Relaxed surfaces of ZnBe2Ir2 (I4/mmm)

Miller indices refer to the conventional cell with roughly a = 2.9 Å, c = 13.9 Å. A slab's termination, or an adsorbate's site, needn't be the most stable one. Unless it was free, the lattice is the bulk crystal's, which may come from another functional.

A (001) slab (4 Be, 4 Ir and 2 Zn atoms), relaxed in RPBE:
10
Lattice="2.8902 0 0 0 2.8902 0 0 0 27.3703" pbc="T T F"
Be 0 0 7.373
Ir 1.445 1.445 8.339
Zn 0 0 10.125
Ir 1.445 1.445 11.902
Be 0 0 13.097
Be 1.445 1.445 14.273
Ir 0 0 15.468
Zn 1.445 1.445 17.245
Ir 0 0 19.032
Be 1.445 1.445 19.998

A (001) slab with C added as an adsorbate (16 Be, 1 C, 16 Ir and 8 Zn atoms), relaxed in RPBE with the first 28 atoms held:
41
Lattice="5.7805 0 0 0 5.7805 0 0 0 27.3703" pbc="T T F"
Be 0 0 6.123
Be 2.89 0 6.123
Be 0 2.89 6.123
Be 2.89 2.89 6.123
Ir 1.445 1.445 7.089
Ir 4.335 1.445 7.089
Ir 1.445 4.335 7.089
Ir 4.335 4.335 7.089
Zn 0 0 8.875
Zn 2.89 0 8.875
Zn 0 2.89 8.875
Zn 2.89 2.89 8.875
Ir 1.445 1.445 10.652
Ir 4.335 1.445 10.652
Ir 1.445 4.335 10.652
Ir 4.335 4.335 10.652
Be 0 0 11.847
Be 2.89 0 11.847
Be 0 2.89 11.847
Be 2.89 2.89 11.847
Be 1.445 1.445 13.023
Be 4.335 1.445 13.023
Be 1.445 4.335 13.023
Be 4.335 4.335 13.023
Ir 0 0 14.218
Ir 2.89 0 14.218
Ir 0 2.89 14.218
Ir 2.89 2.89 14.218
Zn 1.397 1.445 15.985
Zn 4.383 1.445 15.985
Zn 1.407 4.335 15.976
Zn 4.374 4.335 15.976
Ir 2.89 0.01 17.685
Ir 2.89 2.881 17.685
Ir 0 0.006 17.939
Ir 0 2.884 17.939
Be 1.571 4.335 18.725
Be 4.21 4.335 18.725
Be 1.681 1.445 18.989
Be 4.099 1.445 18.989
C 0 1.445 19.365
